Relaxed crystal structures

Ga3VO7 (R3m), relaxed in r2SCAN:
{"group": "R3m", "cell": {"a": 8.074, "c": 6.941}, "sites": [["Ga", "9b", 0.1253, 0.8747, 0], ["V", "3a", 0, 0, 0.594], ["O", "3a", 0, 0, 0.8521], ["O", "9b", 0.2031, 0.7969, 0.774], ["O", "9b", 0.2201, 0.7799, 0.1869]]}

ZnV3O7 (Pnma), relaxed in r2SCAN:
{"group": "Pnma", "cell": {"a": 9.988, "b": 10.069, "c": 5.318}, "sites": [["Zn", "4c", 0.0603, 0.25, 0.1157], ["V", "4c", 0.2812, 0.25, 0.7246], ["V", "8d", 0.1857, 0.5297, 0.7338], ["O", "4c", 0.4443, 0.25, 0.7077], ["O", "8d", 0.0359, 0.5954, 0.7373], ["O", "8d", 0.209, 0.1211, 0.9715], ["O", "8d", 0.219, 0.1144, 0.502]]}

Gd3SbO7 (Cmcm), relaxed in r2SCAN:
{"group": "Cmcm", "cell": {"a": 7.505, "b": 10.64, "c": 7.556}, "sites": [["Gd", "4a", 0, 0, 0], ["Gd", "8g", 0.2343, 0.2659, 0.25], ["Sb", "4b", 0, 0.5, 0], ["O", "4c", 0, 0.1364, 0.25], ["O", "4c", 0, 0.4351, 0.25], ["O", "4c", 0, 0.8706, 0.25], ["O", "16h", 0.1939, 0.3765, 0.5296]]}

KV3O7 (C2/m), relaxed in r2SCAN:
{"group": "C2/m", "cell": {"a": 16.048, "b": 3.718, "c": 11.998, "beta": 127.65}, "sites": [["K", "4i", 0.176, 0, 0.0864], ["V", "4i", 0.0604, 0, 0.6795], ["V", "4i", 0.2078, 0, 0.5558], ["V", "4i", 0.4463, 0, 0.737], ["O", "4i", 0.0667, 0, 0.3219], ["O", "4i", 0.1056, 0, 0.5765], ["O", "4i", 0.1678, 0, 0.8395], ["O", "4i", 0.2985, 0, 0.4928], ["O", "4i", 0.3186, 0, 0.7256], ["O", "4i", 0.4654, 0, 0.0947], ["O", "4i", 0.4747, 0, 0.3374]]}

KV3O7 (Pmmn), relaxed in r2SCAN:
{"group": "Pmmn", "origin": 2, "cell": {"a": 5.222, "b": 10.54, "c": 5.814}, "sites": [["K", "2a", 0.25, 0.25, 0.116], ["V", "2b", 0.25, 0.75, 0.4093], ["V", "4e", 0.25, 0.0187, 0.6031], ["O", "2b", 0.25, 0.75, 0.1349], ["O", "4e", 0.25, 0.0334, 0.8747], ["O", "8g", 0.0159, 0.6193, 0.5206]]}

Fe3O3(PO4) (R3m), relaxed in r2SCAN:
{"group": "R3m", "cell": {"a": 8.007, "c": 6.845}, "sites": [["Fe", "9b", 0.1297, 0.8703, 0], ["P", "3a", 0, 0, 0.5924], ["O", "3a", 0, 0, 0.823], ["O", "9b", 0.2061, 0.7939, 0.7756], ["O", "9b", 0.2281, 0.7719, 0.1961]]}
